Relaxed crystal structures

Nd2SiP (Cmcm), relaxed in r2SCAN+rVV10:
{"group": "Cmcm", "cell": {"a": 4.303, "b": 23.223, "c": 4.012}, "sites": [["Nd", "4c", 0, 0.0671, 0.25], ["Nd", "4c", 0, 0.3117, 0.25], ["Si", "4c", 0, 0.4665, 0.25], ["P", "4c", 0, 0.1881, 0.25]]}

Y2SiP (Cmcm), relaxed in r2SCAN+rVV10:
{"group": "Cmcm", "cell": {"a": 4.144, "b": 22.139, "c": 3.897}, "sites": [["Y", "4c", 0, 0.0662, 0.25], ["Y", "4c", 0, 0.3133, 0.25], ["Si", "4c", 0, 0.4635, 0.25], ["P", "4c", 0, 0.188, 0.25]]}

Li2MgSiSe4 (I-42m), relaxed in r2SCAN+rVV10:
{"group": "I-42m", "cell": {"a": 5.664, "c": 11.504}, "sites": [["Li", "4d", 0, 0.5, 0.25], ["Mg", "2a", 0, 0, 0], ["Si", "2b", 0, 0, 0.5], ["Se", "8i", 0.2259, 0.2259, 0.3793]]}
